Relaxed point defects in Zr6RhGa2 (P-62m)

Each is one defect in a periodic cell, named by the atoms that it adds and removes. Nearby atoms may have rearranged, and its site needn't be the most stable one. Unless it was free, the lattice is the bulk crystal's, which may come from another functional.

One Ga vacancy (Ga11Rh6Zr36), relaxed in r2SCAN:
53
Lattice="3.953 -6.8467 6.7669 -7.9059 0 6.7669 -3.953 -6.8467 -6.7669" pbc="T T T"
Zr -2.373 -9.634 -3.396
Zr -7.161 -6.835 -3.389
Rh -3.963 -6.843 -3.389
Zr -2.383 -4.042 -3.345
Zr -1.019 -11.907 -1.683
Zr -4.973 -8.624 -1.684
Zr -1.897 -6.858 -1.683
Zr -9.81 -6.842 -1.684
Zr -4.976 -5.055 -1.705
Zr -1.041 -1.782 -1.705
Zr -2.293 -9.607 -0.041
Zr -7.16 -6.853 0.008
Rh -3.943 -6.836 0.007
Zr -2.336 -4.086 0.015
Zr -1.043 -11.925 1.694
Ga -3.931 -11.384 1.684
Ga -7.906 -9.129 1.713
Zr -4.962 -8.625 1.685
Zr -9.815 -6.831 1.685
Zr -1.9 -6.828 1.694
Zr -4.983 -5.066 1.698
Ga -7.941 -4.559 1.684
Ga 0.013 -4.597 1.684
Ga -3.953 -2.282 1.692
Zr -1.027 -1.782 1.698
Zr -6.282 -10.931 3.371
Zr -2.309 -9.609 3.422
Zr 0.739 -6.89 3.422
Zr -7.157 -6.822 3.371
Rh -3.945 -6.839 3.378
Zr -2.339 -4.075 3.378
Zr -6.313 -2.784 3.378
Ga -7.906 -9.129 4.987
Ga -3.954 -11.41 5.085
Ga 0 -9.129 5.139
Zr -4.99 -8.622 5.084
Zr -1.89 -6.857 5.062
Zr -4.982 -5.074 5.083
Ga -7.906 -4.566 5.085
Ga 0.002 -4.564 5.085
Ga -3.953 -2.282 5.071
Zr -6.345 -10.875 6.726
Zr -7.174 -6.904 6.726
Zr -2.371 -9.627 6.782
Rh -3.948 -6.861 6.774
Zr 0.754 -6.827 6.782
Rh 3.939 -6.844 6.774
Zr -2.355 -4.066 6.775
Zr -6.297 -2.775 6.775
Zr -4.963 -8.634 8.461
Zr -1.896 -6.845 8.465
Zr -4.988 -5.084 8.452
Rh -3.951 -6.858 10.145
